Hexagonal Ca2Cu3Ge from first principles

The starting structure is a guess, made by putting other elements into another crystal's structure, and relaxing or resizing it with learned potentials.

Method
We optimised the atoms and lattice with plane-wave r2SCAN in our DFT code, keeping the symmetry. For comparison we relaxed it with PBEsol (our DFT code) and the machine-learned potential PET-MAD-S 1.6.

Computing times, on virtual CPUs of a shared AMD EPYC server
Method | k-points | One run
r2SCAN (our DFT code) | 6×6×4 | 56 s on 1 CPU
r2SCAN (GPAW) | 6×6×4 | not given
PBEsol (our DFT code) | 6×6×4 | 34 s on 1 CPU
PET-MAD-S 1.6 | n/a | under 1 s on 1 CPU
One run is the wall time to compute the 12-atom cell from scratch, at fixed geometry with those k-points, plus any analysis of its bands, orbitals and charges, which differs between methods.

The density of states is a broadened average over interpolated bands, and can be 20% or more from the value at the Fermi level itself.

Structure
data_Ca2Cu3Ge
_symmetry_space_group_name_H-M 'P63/mmc'
_symmetry_Int_Tables_number 194
_cell_length_a 5.341
_cell_length_b 5.341
_cell_length_c 8.449
_cell_angle_alpha 90
_cell_angle_beta 90
_cell_angle_gamma 120
loop_
_atom_site_label
_atom_site_fract_x
_atom_site_fract_y
_atom_site_fract_z
Ca1 0.3333 0.6667 0.0561
Cu1 0.334 0.167 0.25
Ge1 0 0 0

Properties
Formation energy (eV/atom): r2SCAN gives −0.278, PBEsol gives −0.288, PET-MAD-S 1.6 gives −0.284
Volume per atom (Å³): r2SCAN gives 17.39, PBEsol gives 16.96, PET-MAD-S 1.6 gives 17.44
Bulk modulus (GPa): PBEsol gives 77, PET-MAD-S 1.6 gives 69
Density of states within 0.4 eV of E_F (states/eV per atom): r2SCAN gives 0.40, PBEsol gives 0.41
Shear modulus (GPa): PBEsol gives 44, PET-MAD-S 1.6 gives 38
Debye temperature from elasticity (K): PBEsol gives 361, PET-MAD-S 1.6 gives 337
Highest phonon at Γ (cm⁻¹): PBEsol gives 225, PET-MAD-S 1.6 gives 227

It has no band gap in r2SCAN.

Stability
At 0 K, PBEsol finds no imaginary vibration at the zone centre.